Relaxed structures from a DFT study of these cases:
- RuO4 adsorbed on a full inhibitor layer of benzotriazole (bound by benzotriazole → C6H4N3* + ½ H2; 5.0 per nm²) on bare TiN(100)
- the reaction [C6H3N3]H* + RuO4 → [C6H3N3]ORuO2(OH)* at a full inhibitor layer of benzotriazole (bound by benzotriazole → C6H4N3* + ½ H2; 5.0 per nm²) on bare TiN(100)
- the reaction RuO4 → RuO3* + O* at a full inhibitor layer of benzotriazole (bound by benzotriazole → C6H4N3* + ½ H2; 5.0 per nm²) on bare TiN(100)
- the reaction RuO4 → RuO4* (between the inhibitors) at a full inhibitor layer of benzotriazole (bound by benzotriazole → C6H4N3* + ½ H2; 5.0 per nm²) on bare TiN(100)
- RuO4 adsorbed on a full inhibitor layer of benzotriazole (bound by benzotriazole → C6H4N3* + ½ H2; 5.0 per nm²), less one molecule per cell, on bare TiN(100)
- the reaction RuO4 → RuO3* + O* at a full inhibitor layer of benzotriazole (bound by benzotriazole → C6H4N3* + ½ H2; 5.0 per nm²), less one molecule per cell, on bare TiN(100)
- the reaction RuO4 → RuO4* (between the inhibitors) at a full inhibitor layer of benzotriazole (bound by benzotriazole → C6H4N3* + ½ H2; 5.0 per nm²), less one molecule per cell, on bare TiN(100)
- the reaction [C6H3N3]H* + RuO4 → [C6H3N3]ORuO2(OH)* at a full inhibitor layer of benzotriazole (bound by benzotriazole → C6H4N3* + ½ H2; 5.0 per nm²), less one molecule per cell, on bare TiN(100)

They can include metastable forms and reference structures, such as a clean host or a free molecule. Learned potentials proposed many of the starting structures, and made any amorphous part.

A slab (C48H32N104O4RuTi80), relaxed in r2SCAN+rVV10 with the first 80 atoms held:
269
Lattice="13.3585 0 0 0 13.3585 0 0 0 30" pbc="T T F"
N 0 0 6
N 6.679 0 6
Ti 4.676 0.668 6
Ti 11.355 0.668 6
N 2.672 1.336 6
N 9.351 1.336 6
Ti 0.668 2.004 6
Ti 7.347 2.004 6
N 5.343 2.672 6
N 12.023 2.672 6
Ti 3.34 3.34 6
Ti 10.019 3.34 6
N 1.336 4.008 6
N 8.015 4.008 6
Ti 6.011 4.676 6
Ti 12.691 4.676 6
N 4.008 5.343 6
N 10.687 5.343 6
Ti 2.004 6.011 6
Ti 8.683 6.011 6
N 0 6.679 6
N 6.679 6.679 6
Ti 4.676 7.347 6
Ti 11.355 7.347 6
N 2.672 8.015 6
N 9.351 8.015 6
Ti 0.668 8.683 6
Ti 7.347 8.683 6
N 5.343 9.351 6
N 12.023 9.351 6
Ti 3.34 10.019 6
Ti 10.019 10.019 6
N 1.336 10.687 6
N 8.015 10.687 6
Ti 6.011 11.355 6
Ti 12.691 11.355 6
N 4.008 12.023 6
N 10.687 12.023 6
Ti 2.004 12.691 6
Ti 8.683 12.691 6
Ti 0 0 8.112
Ti 6.679 0 8.112
N 4.676 0.668 8.112
N 11.355 0.668 8.112
Ti 2.672 1.336 8.112
Ti 9.351 1.336 8.112
N 0.668 2.004 8.112
N 7.347 2.004 8.112
Ti 5.343 2.672 8.112
Ti 12.023 2.672 8.112
N 3.34 3.34 8.112
N 10.019 3.34 8.112
Ti 1.336 4.008 8.112
Ti 8.015 4.008 8.112
N 6.011 4.676 8.112
N 12.691 4.676 8.112
Ti 4.008 5.343 8.112
Ti 10.687 5.343 8.112
N 2.004 6.011 8.112
N 8.683 6.011 8.112
Ti 0 6.679 8.112
Ti 6.679 6.679 8.112
N 4.676 7.347 8.112
N 11.355 7.347 8.112
Ti 2.672 8.015 8.112
Ti 9.351 8.015 8.112
N 0.668 8.683 8.112
N 7.347 8.683 8.112
Ti 5.343 9.351 8.112
Ti 12.023 9.351 8.112
N 3.34 10.019 8.112
N 10.019 10.019 8.112
Ti 1.336 10.687 8.112
Ti 8.015 10.687 8.112
N 6.011 11.355 8.112
N 12.691 11.355 8.112
Ti 4.008 12.023 8.112
Ti 10.687 12.023 8.112
N 2.004 12.691 8.112
N 8.683 12.691 8.112
N 6.676 0.007 10.243
Ti 4.653 0.674 10.229
Ti 11.349 0.668 10.226
N 2.683 1.331 10.238
Ti 0.698 1.981 10.248
Ti 7.352 2.018 10.229
Ti 10.008 3.344 10.248
Ti 6.004 4.689 10.247
Ti 12.699 4.659 10.235
Ti 1.996 5.983 10.246
Ti 11.356 7.329 10.23
Ti 4.691 7.356 10.228
N 2.664 8.012 10.242
Ti 0.648 8.697 10.227
Ti 7.347 8.676 10.247
N 12.024 9.349 10.249
Ti 3.321 10.045 10.219
Ti 10.028 10.013 10.223
N 1.328 10.687 10.243
N 8.018 10.681 10.239
Ti 6.024 11.352 10.209
Ti 12.704 11.355 10.236
Ti 1.997 12.694 10.238
Ti 8.693 12.702 10.212
N 13.349 13.35 10.245
N 9.356 1.347 10.268
N 5.338 2.674 10.257
N 12.022 2.664 10.259
Ti 3.332 3.323 10.253
N 1.342 3.992 10.276
N 8.012 4.02 10.271
N 3.998 5.341 10.27
N 10.681 5.337 10.262
Ti 8.67 6.014 10.259
N 0.007 6.674 10.26
N 6.678 6.688 10.271
N 9.349 8.009 10.265
N 5.339 9.359 10.262
N 4.015 12.028 10.258
N 10.691 12.023 10.259
N 0.691 1.951 12.211
N 7.346 2.018 12.204
N 12.711 4.649 12.215
N 5.993 4.705 12.222
N 11.368 7.333 12.208
Ti 2.645 8.011 12.224
N 3.304 10.007 12.233
N 10.024 10.012 12.201
N 2.029 12.677 12.207
N 8.691 12.698 12.196
N 4.632 7.409 12.258
Ti 8.004 10.662 12.348
N 12.653 11.324 12.305
N 6.058 11.365 12.261
N 4.701 0.661 12.37
N 11.326 0.668 12.367
Ti 9.335 1.37 12.433
Ti 5.335 2.648 12.365
Ti 12.014 2.687 12.363
N 3.344 3.324 12.413
N 10.011 3.344 12.426
Ti 1.36 3.973 12.423
Ti 7.986 4.038 12.425
Ti 10.683 5.34 12.38
Ti 4.016 5.36 12.395
N 2.003 6.002 12.415
N 8.676 6.023 12.436
Ti 13.357 6.65 12.396
Ti 6.666 6.732 12.42
Ti 9.375 8.017 12.394
N 0.666 8.684 12.384
N 7.339 8.697 12.421
Ti 5.309 9.379 12.386
Ti 12.04 9.355 12.374
Ti 4.075 12.044 12.381
Ti 10.63 12.015 12.399
Ti 6.721 13.351 12.351
Ti 13.291 13.357 12.529
Ti 1.384 10.712 12.623
Ti 2.66 1.249 12.738
N 7.427 0.315 14.316
N 12.81 2.897 14.331
N 8.697 10.998 14.326
O 1.607 11.096 14.328
O 0.073 13.258 14.277
O 2.514 0.761 14.404
N 8.559 1.064 14.446
N 6.044 3.002 14.356
N 7.174 3.756 14.42
N 11.494 5.623 14.358
N 4.714 5.831 14.388
N 12.701 6.252 14.405
N 5.872 6.543 14.434
N 10.225 8.372 14.392
N 11.421 9.022 14.371
N 4.756 10.135 14.396
N 4.522 11.476 14.418
N 9.889 11.651 14.405
N 0.702 3.42 14.454
N 12.391 2.275 15.386
Ru 1.492 12.714 15.399
N 6.882 13.337 15.441
N 5.486 2.794 15.515
N 11.153 5.077 15.485
N 4.102 5.767 15.539
N 4.557 9.556 15.54
N 8.204 10.657 15.479
N 9.901 7.949 15.578
C 11.874 9.017 15.65
C 1.1 3.083 15.714
C 7.312 4.089 15.729
C 13.145 6.095 15.678
C 5.978 6.984 15.713
H 0.442 10.01 15.655
C 10.165 11.73 15.732
C 4.253 11.781 15.717
C 8.702 1.246 15.789
H 1.717 7.089 15.837
H 7.727 8.26 15.808
H 4.278 0.597 15.903
H 8.981 5.468 15.867
H 12.026 12.818 15.926
H 3.115 3.837 15.998
H 10.358 2.608 16.1
C 13.038 9.516 16.239
C 0.028 2.369 16.302
C 0.944 6.518 16.335
C 6.898 7.825 16.339
C 7.648 0.533 16.41
C 2.283 3.297 16.426
C 6.256 3.45 16.422
C 8.207 4.929 16.392
C 12.151 5.353 16.361
C 4.87 6.461 16.415
C 10.898 8.342 16.414
C 4.251 10.553 16.419
C 9.096 11.091 16.406
C 11.23 12.295 16.437
C 4.168 13.006 16.405
C 9.589 2.005 16.557
O 1.281 12.439 17.017
C 0.084 1.882 17.612
C 13.173 9.337 17.597
C 2.326 2.803 17.713
C 12.285 5.003 17.707
C 1.054 6.173 17.664
C 6.702 8.067 17.678
C 7.503 0.479 17.8
C 6.128 3.563 17.81
C 8.049 5.049 17.753
C 4.702 6.692 17.786
C 11.053 8.16 17.793
C 4.051 10.503 17.801
C 9.069 10.999 17.801
C 11.206 12.156 17.807
C 4.041 12.935 17.779
C 9.425 1.953 17.924
H 12.601 1.349 18.036
H 0.703 9.72 18.086
H 11.518 4.426 18.208
H 1.924 6.502 18.216
H 7.405 8.702 18.202
H 6.703 13.261 18.246
H 3.988 0.501 18.342
C 1.249 2.11 18.306
H 3.224 2.962 18.298
H 5.349 3.033 18.341
C 0.071 5.423 18.343
H 8.715 5.707 18.301
H 3.898 6.222 18.334
H 4.024 9.554 18.319
H 8.224 10.558 18.312
C 5.634 7.495 18.401
H 10.299 7.641 18.372
C 12.197 8.668 18.366
H 12.038 12.541 18.385
C 8.413 1.19 18.544
C 7.037 4.365 18.46
C 10.142 11.522 18.483
C 3.945 11.71 18.465
H 10.089 2.538 18.552
H 1.352 1.743 19.321
H 0.231 5.174 19.386
H 12.36 8.547 19.43
H 6.97 4.49 19.534
H 5.554 7.692 19.465
H 3.806 11.718 19.54
H 8.344 1.187 19.626
H 10.17 11.464 19.564

A slab (C48H32N104O4RuTi80), relaxed in r2SCAN+rVV10 with the first 80 atoms held:
269
Lattice="13.3585 0 0 0 13.3585 0 0 0 30" pbc="T T F"
N 0 0 6
N 6.679 0 6
Ti 4.676 0.668 6
Ti 11.355 0.668 6
N 2.672 1.336 6
N 9.351 1.336 6
Ti 0.668 2.004 6
Ti 7.347 2.004 6
N 5.343 2.672 6
N 12.023 2.672 6
Ti 3.34 3.34 6
Ti 10.019 3.34 6
N 1.336 4.008 6
N 8.015 4.008 6
Ti 6.011 4.676 6
Ti 12.691 4.676 6
N 4.008 5.343 6
N 10.687 5.343 6
Ti 2.004 6.011 6
Ti 8.683 6.011 6
N 0 6.679 6
N 6.679 6.679 6
Ti 4.676 7.347 6
Ti 11.355 7.347 6
N 2.672 8.015 6
N 9.351 8.015 6
Ti 0.668 8.683 6
Ti 7.347 8.683 6
N 5.343 9.351 6
N 12.023 9.351 6
Ti 3.34 10.019 6
Ti 10.019 10.019 6
N 1.336 10.687 6
N 8.015 10.687 6
Ti 6.011 11.355 6
Ti 12.691 11.355 6
N 4.008 12.023 6
N 10.687 12.023 6
Ti 2.004 12.691 6
Ti 8.683 12.691 6
Ti 0 0 8.112
Ti 6.679 0 8.112
N 4.676 0.668 8.112
N 11.355 0.668 8.112
Ti 2.672 1.336 8.112
Ti 9.351 1.336 8.112
N 0.668 2.004 8.112
N 7.347 2.004 8.112
Ti 5.343 2.672 8.112
Ti 12.023 2.672 8.112
N 3.34 3.34 8.112
N 10.019 3.34 8.112
Ti 1.336 4.008 8.112
Ti 8.015 4.008 8.112
N 6.011 4.676 8.112
N 12.691 4.676 8.112
Ti 4.008 5.343 8.112
Ti 10.687 5.343 8.112
N 2.004 6.011 8.112
N 8.683 6.011 8.112
Ti 0 6.679 8.112
Ti 6.679 6.679 8.112
N 4.676 7.347 8.112
N 11.355 7.347 8.112
Ti 2.672 8.015 8.112
Ti 9.351 8.015 8.112
N 0.668 8.683 8.112
N 7.347 8.683 8.112
Ti 5.343 9.351 8.112
Ti 12.023 9.351 8.112
N 3.34 10.019 8.112
N 10.019 10.019 8.112
Ti 1.336 10.687 8.112
Ti 8.015 10.687 8.112
N 6.011 11.355 8.112
N 12.691 11.355 8.112
Ti 4.008 12.023 8.112
Ti 10.687 12.023 8.112
N 2.004 12.691 8.112
N 8.683 12.691 8.112
N 6.683 0.015 10.235
Ti 4.659 0.694 10.22
Ti 11.366 0.658 10.247
Ti 7.354 2.024 10.228
Ti 12.697 4.644 10.233
N 13.351 6.66 10.239
Ti 11.337 7.321 10.217
Ti 0.662 8.678 10.207
Ti 7.354 8.669 10.244
N 5.356 9.36 10.246
N 12.015 9.35 10.222
Ti 3.329 10.027 10.194
Ti 10.012 10.018 10.212
N 8.019 10.685 10.236
Ti 6.036 11.362 10.204
Ti 12.71 11.361 10.236
N 4.022 12.04 10.229
Ti 8.702 12.709 10.215
N 2.682 1.332 10.257
N 9.362 1.343 10.274
Ti 0.695 1.964 10.258
N 5.338 2.688 10.256
N 12.025 2.653 10.261
Ti 3.325 3.346 10.253
Ti 10.008 3.335 10.253
N 1.339 3.999 10.284
N 8.01 4.021 10.274
Ti 6.001 4.7 10.255
N 10.677 5.326 10.26
N 3.995 5.355 10.279
Ti 2 6.018 10.256
Ti 8.672 6.008 10.261
N 6.669 6.694 10.277
Ti 4.653 7.372 10.257
N 2.657 8.02 10.29
N 9.344 8.007 10.268
N 1.333 10.681 10.278
N 10.697 12.021 10.263
Ti 2.001 12.684 10.253
N 0.003 13.34 10.257
N 3.437 10.09 12.116
N 0.692 1.951 12.23
N 7.346 2.024 12.213
N 12.704 4.639 12.209
N 5.988 4.719 12.227
N 11.339 7.324 12.196
N 0.528 8.606 12.193
N 10.02 10.01 12.193
N 8.695 12.701 12.202
Ti 6.72 0 12.337
N 4.603 7.449 12.277
Ti 12.014 9.361 12.33
Ti 8.012 10.665 12.345
N 12.691 11.293 12.346
N 6.075 11.382 12.255
Ti 4.065 12.065 12.33
N 2.055 12.616 12.295
N 11.344 0.646 12.393
N 4.702 0.679 12.357
Ti 9.33 1.358 12.446
Ti 12.019 2.647 12.367
Ti 5.34 2.672 12.362
N 10.012 3.332 12.432
N 3.338 3.351 12.401
Ti 1.334 3.984 12.432
Ti 7.987 4.024 12.431
Ti 10.673 5.323 12.38
Ti 3.987 5.397 12.402
N 1.986 6.039 12.435
N 8.672 6.021 12.448
Ti 6.691 6.719 12.415
Ti 13.331 6.655 12.365
Ti 9.389 8.012 12.403
N 7.348 8.697 12.415
Ti 5.324 9.397 12.367
Ti 10.639 12.027 12.401
Ti 2.602 8.133 12.524
Ti 1.435 10.545 12.571
Ti 0.009 13.28 12.61
Ti 2.676 1.329 12.651
O 2.006 9.38 13.888
N 7.376 0.31 14.318
N 12.781 2.895 14.339
N 11.494 5.635 14.348
N 11.494 9.093 14.33
N 8.693 11.001 14.32
N 4.412 11.482 14.348
O 0.221 13.175 14.339
O 2.488 1.119 14.384
N 6.018 3.027 14.363
N 7.17 3.745 14.433
N 4.705 5.879 14.391
N 12.675 6.31 14.375
N 5.894 6.537 14.416
N 10.318 8.419 14.446
N 4.761 10.159 14.402
N 9.895 11.635 14.404
N 8.524 1.026 14.469
N 0.639 3.483 14.473
N 6.758 0.051 15.43
N 12.348 2.317 15.416
H 0.5 10.344 15.439
N 5.409 2.897 15.509
N 11.157 5.142 15.501
N 4.068 5.925 15.53
N 8.15 10.741 15.473
C 11.99 9.236 15.583
N 4.64 9.654 15.585
C 4.122 11.842 15.614
Ru 1.678 13.222 15.611
H 4.178 0.674 15.717
C 7.277 4.129 15.731
C 13.101 6.253 15.662
C 6.005 7.045 15.668
N 10.048 8.109 15.681
H 7.861 8.168 15.737
C 10.125 11.787 15.732
C 8.612 1.262 15.809
C 1.003 3.246 15.765
H 1.601 7.38 15.783
H 9.026 5.405 15.88
H 12.022 12.818 15.927
H 10.333 2.531 16.144
H 2.968 4.115 16.072
C 13.139 9.856 16.082
C 3.915 13.111 16.22
C 0.862 6.786 16.307
C 6.98 7.842 16.265
C 7.497 0.624 16.408
C 13.3 2.519 16.359
C 6.17 3.569 16.411
C 8.195 4.946 16.393
C 12.128 5.513 16.373
C 4.856 6.631 16.378
C 11.063 8.607 16.441
C 4.243 10.671 16.4
C 9.017 11.213 16.403
C 11.182 12.367 16.438
C 2.147 3.56 16.504
C 9.503 2.003 16.588
O 1.046 12.792 17.079
C 13.325 9.813 17.445
C 6.786 8.171 17.586
C 3.774 13.11 17.616
C 13.328 2.12 17.699
C 7.993 5.138 17.741
C 12.249 5.265 17.744
C 0.956 6.543 17.659
C 4.682 6.957 17.728
C 7.278 0.652 17.789
C 2.163 3.152 17.822
C 5.993 3.76 17.786
C 11.265 8.572 17.824
C 4.057 10.705 17.783
C 8.932 11.219 17.8
C 11.096 12.329 17.812
C 9.266 2.033 17.945
H 0.842 10.292 17.867
H 3.652 0.708 18.11
H 12.497 1.573 18.127
H 7.537 8.769 18.087
H 6.431 0.136 18.223
H 1.789 6.966 18.206
H 5.164 3.298 18.306
H 11.501 4.686 18.271
H 8.675 5.784 18.282
H 3.833 6.583 18.283
C 5.663 7.723 18.315
C 12.405 9.179 18.305
H 8.055 10.833 18.304
C 1.096 2.446 18.419
H 3.024 3.4 18.432
C 6.916 4.547 18.434
C 13.356 5.788 18.369
H 4.142 9.797 18.364
C 3.798 11.931 18.373
H 11.914 12.735 18.396
C 8.18 1.361 18.545
H 10.551 8.088 18.478
C 9.986 11.772 18.486
H 9.93 2.613 18.577
H 0.143 5.626 19.431
H 5.584 7.98 19.366
H 12.602 9.173 19.371
H 3.649 11.99 19.444
H 1.172 2.156 19.46
H 6.81 4.732 19.497
H 8.052 1.425 19.619
H 9.966 11.8 19.569

A slab (C48H32N104O4RuTi80, net moment 0.7 μB), relaxed in r2SCAN+rVV10 with the first 80 atoms held:
269
Lattice="13.3585 0 0 0 13.3585 0 0 0 30" pbc="T T F"
N 0 0 6
N 6.679 0 6
Ti 4.676 0.668 6
Ti 11.355 0.668 6
N 2.672 1.336 6
N 9.351 1.336 6
Ti 0.668 2.004 6
Ti 7.347 2.004 6
N 5.343 2.672 6
N 12.023 2.672 6
Ti 3.34 3.34 6
Ti 10.019 3.34 6
N 1.336 4.008 6
N 8.015 4.008 6
Ti 6.011 4.676 6
Ti 12.691 4.676 6
N 4.008 5.343 6
N 10.687 5.343 6
Ti 2.004 6.011 6
Ti 8.683 6.011 6
N 0 6.679 6
N 6.679 6.679 6
Ti 4.676 7.347 6
Ti 11.355 7.347 6
N 2.672 8.015 6
N 9.351 8.015 6
Ti 0.668 8.683 6
Ti 7.347 8.683 6
N 5.343 9.351 6
N 12.023 9.351 6
Ti 3.34 10.019 6
Ti 10.019 10.019 6
N 1.336 10.687 6
N 8.015 10.687 6
Ti 6.011 11.355 6
Ti 12.691 11.355 6
N 4.008 12.023 6
N 10.687 12.023 6
Ti 2.004 12.691 6
Ti 8.683 12.691 6
Ti 0 0 8.112
Ti 6.679 0 8.112
N 4.676 0.668 8.112
N 11.355 0.668 8.112
Ti 2.672 1.336 8.112
Ti 9.351 1.336 8.112
N 0.668 2.004 8.112
N 7.347 2.004 8.112
Ti 5.343 2.672 8.112
Ti 12.023 2.672 8.112
N 3.34 3.34 8.112
N 10.019 3.34 8.112
Ti 1.336 4.008 8.112
Ti 8.015 4.008 8.112
N 6.011 4.676 8.112
N 12.691 4.676 8.112
Ti 4.008 5.343 8.112
Ti 10.687 5.343 8.112
N 2.004 6.011 8.112
N 8.683 6.011 8.112
Ti 0 6.679 8.112
Ti 6.679 6.679 8.112
N 4.676 7.347 8.112
N 11.355 7.347 8.112
Ti 2.672 8.015 8.112
Ti 9.351 8.015 8.112
N 0.668 8.683 8.112
N 7.347 8.683 8.112
Ti 5.343 9.351 8.112
Ti 12.023 9.351 8.112
N 3.34 10.019 8.112
N 10.019 10.019 8.112
Ti 1.336 10.687 8.112
Ti 8.015 10.687 8.112
N 6.011 11.355 8.112
N 12.691 11.355 8.112
Ti 4.008 12.023 8.112
Ti 10.687 12.023 8.112
N 2.004 12.691 8.112
N 8.683 12.691 8.112
N 6.683 0.015 10.236
Ti 4.659 0.694 10.219
Ti 11.367 0.658 10.246
Ti 7.354 2.024 10.228
Ti 12.698 4.643 10.233
N 13.351 6.66 10.239
Ti 11.337 7.321 10.216
Ti 0.663 8.678 10.209
Ti 7.353 8.669 10.244
N 5.355 9.36 10.247
N 12.015 9.35 10.223
Ti 3.328 10.027 10.196
Ti 10.012 10.018 10.212
N 8.019 10.685 10.236
Ti 6.035 11.362 10.205
Ti 12.711 11.362 10.238
N 4.021 12.04 10.232
Ti 8.702 12.709 10.214
N 2.682 1.332 10.25
N 9.363 1.343 10.274
Ti 0.694 1.962 10.26
N 5.338 2.689 10.256
N 12.025 2.653 10.262
Ti 3.325 3.344 10.253
Ti 10.008 3.334 10.252
N 1.34 3.999 10.285
N 8.01 4.021 10.273
Ti 6.001 4.701 10.254
N 10.678 5.326 10.26
N 3.995 5.355 10.279
Ti 2 6.019 10.255
Ti 8.672 6.007 10.261
N 6.669 6.694 10.277
Ti 4.652 7.373 10.257
N 2.656 8.021 10.29
N 9.344 8.007 10.267
N 1.333 10.681 10.28
N 10.697 12.02 10.264
Ti 2.001 12.686 10.256
N 0.003 13.34 10.253
N 3.435 10.09 12.117
N 0.692 1.95 12.227
N 7.347 2.025 12.212
N 12.705 4.638 12.209
N 5.989 4.719 12.227
N 11.338 7.323 12.195
N 0.527 8.608 12.195
N 10.019 10.009 12.192
N 8.695 12.701 12.202
Ti 6.72 0.001 12.339
N 4.604 7.45 12.276
Ti 12.013 9.359 12.334
Ti 8.012 10.664 12.344
N 12.69 11.292 12.348
N 6.074 11.382 12.256
Ti 4.064 12.064 12.34
N 2.055 12.615 12.295
N 11.343 0.645 12.39
N 4.705 0.68 12.351
Ti 9.331 1.358 12.446
Ti 12.02 2.647 12.369
Ti 5.342 2.674 12.361
N 10.013 3.331 12.431
N 3.34 3.353 12.398
Ti 1.335 3.984 12.433
Ti 7.987 4.025 12.431
Ti 10.673 5.322 12.379
Ti 3.987 5.398 12.402
N 1.985 6.038 12.435
N 8.672 6.02 12.447
Ti 6.689 6.718 12.416
Ti 13.331 6.653 12.366
Ti 9.388 8.01 12.401
N 7.346 8.697 12.414
Ti 5.323 9.397 12.372
Ti 10.638 12.026 12.402
Ti 2.6 8.134 12.528
Ti 1.435 10.545 12.577
Ti 0.009 13.279 12.634
Ti 2.678 1.329 12.675
O 2.008 9.371 13.891
N 7.38 0.313 14.318
N 12.785 2.891 14.337
N 11.494 5.63 14.347
N 11.485 9.082 14.33
N 8.691 11.001 14.318
O 2.51 1.124 14.384
N 6.021 3.029 14.362
N 7.175 3.745 14.432
N 4.704 5.877 14.39
N 12.676 6.305 14.377
N 5.892 6.536 14.417
N 10.306 8.411 14.437
N 4.757 10.16 14.404
N 4.411 11.484 14.353
N 9.895 11.631 14.405
O 0.203 13.174 14.352
N 8.53 1.026 14.467
N 0.644 3.478 14.472
N 6.764 0.053 15.429
N 12.359 2.297 15.409
N 5.413 2.897 15.508
N 11.161 5.126 15.495
N 4.065 5.92 15.529
H 0.493 10.31 15.461
N 8.145 10.738 15.468
C 11.978 9.21 15.587
N 4.632 9.652 15.586
C 4.116 11.841 15.622
Ru 1.685 13.179 15.62
H 4.178 0.672 15.73
C 7.283 4.127 15.731
C 13.105 6.236 15.661
C 6.002 7.041 15.671
N 10.031 8.089 15.667
H 7.855 8.168 15.743
C 10.125 11.775 15.734
C 8.621 1.258 15.808
C 1.014 3.227 15.76
H 1.603 7.364 15.79
H 9.032 5.402 15.882
H 12.035 12.782 15.941
H 10.349 2.519 16.143
H 2.971 4.11 16.074
C 13.128 9.818 16.095
C 3.925 13.108 16.235
C 13.318 2.486 16.348
C 0.866 6.763 16.309
C 6.974 7.839 16.27
C 7.506 0.622 16.407
C 6.176 3.566 16.411
C 8.201 4.941 16.395
C 12.134 5.488 16.368
C 4.853 6.624 16.379
C 11.045 8.576 16.436
C 4.233 10.666 16.403
C 9.013 11.204 16.402
C 11.187 12.339 16.446
C 2.157 3.542 16.5
C 9.517 1.994 16.587
O 1.076 12.619 17.072
C 13.309 9.76 17.458
C 6.78 8.163 17.592
C 3.784 13.103 17.628
C 13.355 2.064 17.682
C 8 5.131 17.742
C 12.258 5.225 17.736
C 0.963 6.508 17.659
C 4.678 6.945 17.73
C 7.289 0.648 17.789
C 2.178 3.119 17.813
C 5.999 3.754 17.786
C 11.242 8.526 17.819
C 4.046 10.695 17.787
C 8.925 11.203 17.798
C 11.099 12.292 17.819
C 9.283 2.021 17.944
H 0.826 10.233 17.886
H 3.67 0.699 18.128
H 12.532 1.5 18.102
H 7.529 8.761 18.096
H 6.44 0.134 18.222
H 1.795 6.929 18.21
H 5.171 3.291 18.305
H 11.512 4.64 18.259
H 8.684 5.775 18.285
H 3.829 6.569 18.285
C 5.658 7.712 18.32
C 12.383 9.122 18.309
H 8.044 10.821 18.298
C 1.121 2.392 18.403
H 3.037 3.369 18.425
C 6.923 4.539 18.435
C 0.007 5.745 18.364
H 4.123 9.784 18.364
C 3.798 11.92 18.382
H 11.924 12.681 18.405
C 8.195 1.351 18.545
H 10.523 8.039 18.466
C 9.983 11.743 18.489
H 9.951 2.595 18.578
H 1.204 2.086 19.44
H 0.155 5.572 19.424
H 5.577 7.967 19.371
H 12.577 9.106 19.375
H 6.818 4.722 19.499
H 3.647 11.975 19.453
H 8.069 1.412 19.619
H 9.963 11.763 19.572
